Relaxed structures from a DFT study of CH3C(O)CHC(CH2)O adsorbed on Rh(111) precovered with 23.5 B per nm²

They can include metastable forms and reference structures, such as a clean host or a free molecule. Learned potentials proposed many of the starting structures, and made any amorphous part.

A slab (B37Rh100), relaxed in rev-vdW-DF2 with the first 50 atoms held:
137
Lattice="13.4753 0 0 -6.7377 11.67 0 0 0 25" pbc="T T F"
Rh 0 1.556 6
Rh 2.695 1.556 6
Rh 5.39 1.556 6
Rh 8.085 1.556 6
Rh 10.78 1.556 6
Rh -1.347 3.89 6
Rh 1.348 3.89 6
Rh 4.043 3.89 6
Rh 6.738 3.89 6
Rh 9.433 3.89 6
Rh -2.695 6.224 6
Rh 0 6.224 6
Rh 2.695 6.224 6
Rh 5.39 6.224 6
Rh 8.085 6.224 6
Rh -4.043 8.558 6
Rh -1.347 8.558 6
Rh 1.348 8.558 6
Rh 4.043 8.558 6
Rh 6.738 8.558 6
Rh -5.39 10.892 6
Rh -2.695 10.892 6
Rh 0 10.892 6
Rh 2.695 10.892 6
Rh 5.39 10.892 6
Rh 1.348 0.778 8.2
Rh 4.043 0.778 8.2
Rh 6.738 0.778 8.2
Rh 9.433 0.778 8.2
Rh 12.128 0.778 8.2
Rh 0 3.112 8.2
Rh 2.695 3.112 8.2
Rh 5.39 3.112 8.2
Rh 8.085 3.112 8.2
Rh 10.78 3.112 8.2
Rh -1.347 5.446 8.2
Rh 1.348 5.446 8.2
Rh 4.043 5.446 8.2
Rh 6.738 5.446 8.2
Rh 9.433 5.446 8.2
Rh -2.695 7.78 8.2
Rh 0 7.78 8.2
Rh 2.695 7.78 8.2
Rh 5.39 7.78 8.2
Rh 8.085 7.78 8.2
Rh -4.043 10.114 8.2
Rh -1.347 10.114 8.2
Rh 1.348 10.114 8.2
Rh 4.043 10.114 8.2
Rh 6.738 10.114 8.2
Rh 8.079 0.02 10.341
Rh 1.327 2.341 10.348
Rh 9.44 2.356 10.348
Rh -5.377 9.338 10.337
Rh 4.043 11.646 10.331
Rh 6.729 11.646 10.347
Rh 2.69 -0.001 10.377
Rh 4.029 2.345 10.361
Rh 12.118 2.34 10.351
Rh 6.731 2.351 10.38
Rh -2.699 4.678 10.449
Rh -0.002 4.676 10.374
Rh 2.693 4.67 10.377
Rh 5.406 4.668 10.403
Rh 8.084 4.669 10.376
Rh -4.036 6.988 10.38
Rh -1.357 7.016 10.385
Rh 1.349 7.017 10.351
Rh 4.054 7.003 10.392
Rh 6.729 6.995 10.362
Rh -2.676 9.345 10.402
Rh 0.002 9.35 10.36
Rh 2.697 9.328 10.351
Rh 5.39 9.333 10.37
Rh -1.369 11.668 10.391
Rh -0.011 1.518 12.494
Rh 10.775 1.53 12.514
Rh 5.337 1.545 12.627
Rh 2.635 1.556 12.632
Rh 8.121 1.581 12.56
Rh 4.032 3.886 12.591
Rh 0.056 6.191 12.557
Rh 8.121 6.248 12.568
Rh 2.735 6.252 12.609
Rh -4.003 8.532 12.58
Rh 1.39 8.542 12.625
Rh 4.035 8.546 12.641
Rh 6.751 8.544 12.58
Rh -5.426 10.848 12.595
Rh 2.674 10.882 12.617
Rh -0.026 11.032 12.613
Rh 5.345 6.227 12.7
Rh 5.411 10.868 12.75
Rh 1.344 3.869 12.802
Rh 6.744 3.878 12.847
Rh 9.456 3.87 12.775
Rh -2.652 6.251 12.799
Rh -1.304 8.589 12.785
Rh -1.401 3.833 12.883
Rh -2.729 10.86 12.896
B 0.018 9.601 14.026
B 10.61 2.844 14.148
B -0.065 2.949 14.093
B 8.254 4.845 14.075
B -1.222 5.406 14.092
B 3.809 0.76 14.164
B 2.902 4.836 14.16
B 1.387 5.59 14.207
B -5.242 9.308 14.155
B 9.148 0.544 14.262
B 2.889 9.496 14.303
B 1.241 10.808 14.348
B 12.193 0.68 14.37
B 7.434 0.79 14.377
B 6.474 2.129 14.371
B 5.54 8.286 14.396
B -4.372 10.851 14.447
B 4.028 11.266 14.363
B 4.72 2.276 14.538
B 1.46 2.385 14.479
B 0.197 7.95 14.493
B -2.611 8.12 14.47
B -3.473 9.46 14.484
B 4.6 9.618 14.461
B 6.443 5.095 14.629
B 6.131 6.774 14.616
B -1.429 7.036 14.571
B 7.442 7.899 14.599
B 0.206 1.301 14.702
B 1.918 0.767 14.752
B 10.606 1.278 14.761
B 5.657 3.635 14.826
B 3.898 3.7 14.824
B 0.052 6.309 14.832
B 7.728 6.255 14.781
B 3.073 2.125 14.877
B 1.374 9.135 14.859
